Relaxed structures: R-3m KPrTe2(0001) on P42/mnm TiO2(101)

4 cells of KPrTe2(0001) on 3 of TiO2(101), with [11-20] along [010]; the film is strained by +2.2% and −0.8% in the plane and −0.5% along its normal. The learned potential PET-MAD placed the film on the substrate, for up to three pairs of terminations. DFT then relaxed up to 6 Å on each side of the interface, with the rest of the substrate held and the rest of the film rigid, and the same atoms of each slab alone.

The interface (12 K, 96 O, 12 Pr, 24 Te and 48 Ti atoms), relaxed in r2SCAN+rVV10:
192
Lattice="4.5875 0 0 0 16.3744 0 0 0 60.48" pbc="T T F"
O 0.961 1.795 7.686
O 1.33 4.523 7.687
O 0.961 7.253 7.686
O 1.33 9.981 7.687
O 0.961 12.711 7.686
O 1.33 15.439 7.687
Ti 0.228 0.342 8.491
Ti 2.066 3.07 8.491
Ti 0.228 5.8 8.491
Ti 2.066 8.528 8.491
Ti 0.228 11.258 8.491
Ti 2.066 13.986 8.491
O 3.197 1.435 9.13
O 3.683 4.165 9.132
O 3.197 6.893 9.13
O 3.683 9.623 9.132
O 3.197 12.351 9.13
O 3.683 15.081 9.132
O 0.923 0.213 10.163
O 1.37 2.943 10.163
O 0.923 5.671 10.163
O 1.37 8.401 10.163
O 0.923 11.13 10.163
O 1.37 13.859 10.163
Ti 2.401 1.361 10.843
Ti 4.48 4.089 10.841
Ti 2.401 6.819 10.843
Ti 4.48 9.547 10.841
Ti 2.401 12.277 10.843
Ti 4.48 15.005 10.841
O 3.674 2.569 11.632
O 3.206 5.298 11.632
O 3.674 8.027 11.632
O 3.206 10.756 11.632
O 3.674 13.485 11.632
O 3.206 16.214 11.632
O 1.404 1.347 12.601
O 0.891 4.076 12.602
O 1.404 6.805 12.601
O 0.891 9.534 12.602
O 1.404 12.264 12.601
O 0.891 14.992 12.602
Ti 0 2.554 13.369
Ti 2.294 5.283 13.369
Ti 0 8.012 13.369
Ti 2.294 10.741 13.369
Ti 0 13.47 13.369
Ti 2.294 16.199 13.369
O 3.689 0.998 14.125
O 3.192 3.727 14.125
O 3.689 6.456 14.125
O 3.192 9.185 14.125
O 3.689 11.914 14.125
O 3.192 14.643 14.125
O 0.898 2.507 15.098
O 1.396 5.237 15.098
O 0.898 7.966 15.098
O 1.396 10.695 15.098
O 0.898 13.424 15.098
O 1.396 16.153 15.098
Ti 0 0.952 15.854
Ti 2.294 3.681 15.854
Ti 0 6.41 15.854
Ti 2.294 9.139 15.854
Ti 0 11.868 15.854
Ti 2.294 14.597 15.854
O 3.192 2.125 16.611
O 3.689 4.854 16.611
O 3.192 7.583 16.611
O 3.689 10.312 16.611
O 3.192 13.041 16.611
O 3.689 15.77 16.611
O 0.898 0.905 17.584
O 1.396 3.634 17.584
O 0.898 6.363 17.584
O 1.396 9.092 17.584
O 0.898 11.821 17.584
O 1.396 14.55 17.584
Ti 2.294 2.078 18.34
Ti 0 4.807 18.34
Ti 2.294 7.536 18.34
Ti 0 10.265 18.34
Ti 2.294 12.995 18.34
Ti 0 15.724 18.34
O 3.192 0.522 19.096
O 3.689 3.251 19.096
O 3.192 5.98 19.096
O 3.689 8.71 19.096
O 3.192 11.439 19.096
O 3.689 14.168 19.096
O 1.396 2.032 20.07
O 0.898 4.761 20.07
O 1.396 7.49 20.07
O 0.898 10.219 20.07
O 1.396 12.948 20.07
O 0.898 15.677 20.07
Ti 2.294 0.476 20.826
Ti 0 3.205 20.826
Ti 2.294 5.934 20.826
Ti 0 8.663 20.826
Ti 2.294 11.392 20.826
Ti 0 14.121 20.826
O 3.698 1.666 21.61
O 3.187 4.398 21.611
O 3.701 7.121 21.609
O 3.183 9.853 21.61
O 3.694 12.585 21.611
O 3.18 15.308 21.609
O 1.381 0.445 22.566
O 0.914 3.179 22.564
O 1.381 5.901 22.568
O 0.913 8.633 22.566
O 1.379 11.366 22.564
O 0.912 14.088 22.568
Ti 0.094 1.67 23.335
Ti 0.095 7.099 23.325
Ti 2.2 9.857 23.334
Ti 2.198 15.286 23.324
Ti 2.206 4.379 23.363
Ti 0.087 12.567 23.363
O 3.656 0.074 24.022
O 3.225 8.262 24.022
O 3.21 2.793 24.057
O 3.654 5.538 24.066
O 3.671 10.98 24.056
O 3.227 13.725 24.066
O 0.904 1.578 25.072
O 1.366 4.319 25.067
O 0.921 7.051 25.069
O 1.389 9.764 25.072
O 0.928 12.507 25.067
O 1.372 15.238 25.069
Ti 2.505 2.638 25.736
Ti 4.373 5.38 25.735
Ti 2.483 8.097 25.654
Ti 4.376 10.825 25.736
Ti 2.508 13.567 25.735
Ti 4.398 16.284 25.654
O 3.294 1.225 26.544
O 3.579 3.968 26.513
O 3.588 9.411 26.545
O 3.303 12.156 26.513
O 3.295 6.724 26.556
O 3.586 14.911 26.556
K 3.571 8.084 28.967
K 3.316 16.272 28.968
Te 1.105 1.32 31.027
Te 3.447 5.387 31.041
Te 1.194 9.507 31.026
Te 3.439 13.574 31.041
Pr 3.423 2.714 32.772
Pr 1.156 6.77 32.783
Pr 3.463 10.901 32.772
Pr 1.143 14.957 32.783
Te 1.15 4.077 34.568
Te 3.443 8.171 34.568
Te 1.15 12.264 34.568
Te 3.443 16.358 34.568
K 1.148 1.339 36.836
K 3.442 5.432 36.836
K 1.148 9.526 36.836
K 3.442 13.62 36.836
Te 3.442 2.695 39.106
Te 1.148 6.788 39.106
Te 3.442 10.882 39.106
Te 1.148 14.975 39.106
Pr 1.149 4.067 40.874
Pr 3.443 8.161 40.874
Pr 1.149 12.255 40.874
Pr 3.443 16.348 40.874
Te 1.15 1.348 42.644
Te 3.443 5.442 42.644
Te 1.15 9.535 42.644
Te 3.443 13.629 42.644
K 3.442 2.703 44.912
K 1.148 6.797 44.912
K 3.442 10.89 44.912
K 1.148 14.984 44.912
Te 1.148 4.059 47.182
Te 3.442 8.153 47.182
Te 1.148 12.246 47.182
Te 3.442 16.34 47.182
Pr 1.15 1.378 48.952
Pr 3.442 5.424 48.979
Pr 1.15 9.565 48.952
Pr 3.442 13.611 48.979
Te 3.446 2.752 50.741
Te 3.446 10.939 50.741
Te 1.15 6.811 50.778
Te 1.15 14.998 50.778
K 3.445 0.067 52.669
K 3.445 8.254 52.669

The strained slab of R-3m KPrTe2(0001) alone (12 K, 12 Pr and 24 Te atoms), relaxed in r2SCAN+rVV10:
48
Lattice="4.5875 0 0 0 16.3744 0 0 0 38.4" pbc="T T F"
K 3.442 8.085 7.462
K 3.439 16.272 7.463
Te 1.146 1.342 9.342
Te 1.147 9.53 9.342
Te 3.439 5.385 9.355
Te 3.44 13.572 9.355
Pr 3.439 2.727 11.121
Pr 1.146 6.77 11.127
Pr 3.44 10.915 11.121
Pr 1.147 14.957 11.127
Te 1.145 4.087 12.894
Te 3.439 8.18 12.894
Te 1.145 12.274 12.894
Te 3.439 16.367 12.894
K 1.144 1.348 15.162
K 3.438 5.442 15.162
K 1.144 9.535 15.162
K 3.438 13.629 15.162
Te 3.437 2.704 17.431
Te 1.143 6.798 17.431
Te 3.437 10.891 17.431
Te 1.143 14.985 17.431
Pr 1.145 4.077 19.2
Pr 3.438 8.171 19.2
Pr 1.145 12.264 19.2
Pr 3.438 16.358 19.2
Te 1.145 1.358 20.97
Te 3.439 5.451 20.97
Te 1.145 9.545 20.97
Te 3.439 13.638 20.97
K 3.438 2.713 23.238
K 1.144 6.806 23.238
K 3.438 10.9 23.238
K 1.144 14.994 23.238
Te 1.143 4.069 25.508
Te 3.437 8.162 25.508
Te 1.143 12.256 25.508
Te 3.437 16.349 25.508
Pr 1.145 1.388 27.278
Pr 3.438 5.434 27.305
Pr 1.145 9.575 27.278
Pr 3.438 13.621 27.305
Te 3.442 2.761 29.067
Te 1.145 6.821 29.103
Te 3.442 10.948 29.067
Te 1.145 15.008 29.103
K 3.441 0.076 30.995
K 3.441 8.263 30.995
